Relaxed structures: VNb5Sn2

Biaxial strain was applied to VNb5Sn2 in the (100) plane. Positive strain is tensile. The atoms and the rest of the lattice relaxed, so that the only stress is the imposed one.

VNb5Sn2 (P-4m2), -0.8% biaxial strain in the (100) plane, relaxed in r2SCAN (VASP) (doubtful: the cells may differ in a second way, such as a distortion that only some of them made, so their differences needn't come from the stated change):
{"group": "Pmm2", "cell": {"a": 5.203, "b": 5.322, "c": 5.224}, "sites": [["Nb", "1a", 0, 0, 0.4906], ["Nb", "2f", 0.2544, 0.5, 0.7463], ["Nb", "2h", 0.5, 0.2464, 0.253], ["Sn", "1b", 0, 0.5, 0.2439], ["Sn", "1c", 0.5, 0, 0.7566], ["V", "1a", 0, 0, 0.0104]]}

VNb5Sn2 (P-4m2), -0.8% biaxial strain in the (100) plane, relaxed in PBEsol (VASP) (doubtful: the cells may differ in a second way, such as a distortion that only some of them made, so their differences needn't come from the stated change):
{"group": "Pmm2", "cell": {"a": 5.157, "b": 5.274, "c": 5.181}, "sites": [["Nb", "1a", 0, 0, 0.4896], ["Nb", "2f", 0.2538, 0.5, 0.7461], ["Nb", "2h", 0.5, 0.2463, 0.2534], ["Sn", "1b", 0, 0.5, 0.2433], ["Sn", "1c", 0.5, 0, 0.7572], ["V", "1a", 0, 0, 0.011]]}

VNb5Sn2 (P-4m2), +0.8% biaxial strain in the (100) plane, relaxed in r2SCAN (VASP) (doubtful: the cells may differ in a second way, such as a distortion that only some of them made, so their differences needn't come from the stated change):
{"group": "Pmm2", "cell": {"a": 5.192, "b": 5.287, "c": 5.308}, "sites": [["Nb", "1a", 0, 0, 0.4922], ["Nb", "2f", 0.2488, 0.5, 0.7455], ["Nb", "2h", 0.5, 0.2428, 0.2539], ["Sn", "1b", 0, 0.5, 0.2426], ["Sn", "1c", 0.5, 0, 0.7577], ["V", "1a", 0, 0, 0.0089]]}

VNb5Sn2 (P-4m2), +0.8% biaxial strain in the (100) plane, relaxed in PBEsol (VASP) (doubtful: the cells may differ in a second way, such as a distortion that only some of them made, so their differences needn't come from the stated change):
{"group": "Pmm2", "cell": {"a": 5.154, "b": 5.24, "c": 5.265}, "sites": [["Nb", "1a", 0, 0, 0.4925], ["Nb", "2f", 0.2474, 0.5, 0.7451], ["Nb", "2h", 0.5, 0.2427, 0.2544], ["Sn", "1b", 0, 0.5, 0.242], ["Sn", "1c", 0.5, 0, 0.7583], ["V", "1a", 0, 0, 0.0082]]}

VNb5Sn2 (P-4m2), +1.6% biaxial strain in the (100) plane, relaxed in r2SCAN (VASP) (doubtful: the cells may differ in a second way, such as a distortion that only some of them made, so their differences needn't come from the stated change):
{"group": "Pmm2", "cell": {"a": 5.164, "b": 5.329, "c": 5.35}, "sites": [["Nb", "1a", 0, 0, 0.4898], ["Nb", "2f", 0.2495, 0.5, 0.7452], ["Nb", "2h", 0.5, 0.2418, 0.254], ["Sn", "1b", 0, 0.5, 0.2425], ["Sn", "1c", 0.5, 0, 0.7582], ["V", "1a", 0, 0, 0.0112]]}

VNb5Sn2 (P-4m2), +1.6% biaxial strain in the (100) plane, relaxed in PBEsol (VASP) (doubtful: the cells may differ in a second way, such as a distortion that only some of them made, so their differences needn't come from the stated change):
{"group": "Pmm2", "cell": {"a": 5.126, "b": 5.282, "c": 5.307}, "sites": [["Nb", "1a", 0, 0, 0.4897], ["Nb", "2f", 0.2485, 0.5, 0.7448], ["Nb", "2h", 0.5, 0.2416, 0.2544], ["Sn", "1b", 0, 0.5, 0.2419], ["Sn", "1c", 0.5, 0, 0.7589], ["V", "1a", 0, 0, 0.011]]}

VNb5Sn2 (P-4m2), +1.6% biaxial strain in the (100) plane, other dimensions held, relaxed in r2SCAN (VASP) (doubtful: the cells may differ in a second way, such as a distortion that only some of them made, so their differences needn't come from the stated change):
{"group": "Pmm2", "cell": {"a": 5.245, "b": 5.329, "c": 5.35}, "sites": [["Nb", "1a", 0, 0, 0.4918], ["Nb", "2f", 0.2492, 0.5, 0.745], ["Nb", "2h", 0.5, 0.2432, 0.2544], ["Sn", "1b", 0, 0.5, 0.2425], ["Sn", "1c", 0.5, 0, 0.7577], ["V", "1a", 0, 0, 0.0093]]}

VNb5Sn2 (P-4m2), +1.6% biaxial strain in the (100) plane, other dimensions held, relaxed in PBEsol (VASP) (doubtful: the cells may differ in a second way, such as a distortion that only some of them made, so their differences needn't come from the stated change):
{"group": "Pmm2", "cell": {"a": 5.199, "b": 5.282, "c": 5.307}, "sites": [["Nb", "1a", 0, 0, 0.4917], ["Nb", "2f", 0.2479, 0.5, 0.7446], ["Nb", "2h", 0.5, 0.2427, 0.2549], ["Sn", "1b", 0, 0.5, 0.2419], ["Sn", "1c", 0.5, 0, 0.7584], ["V", "1a", 0, 0, 0.0091]]}
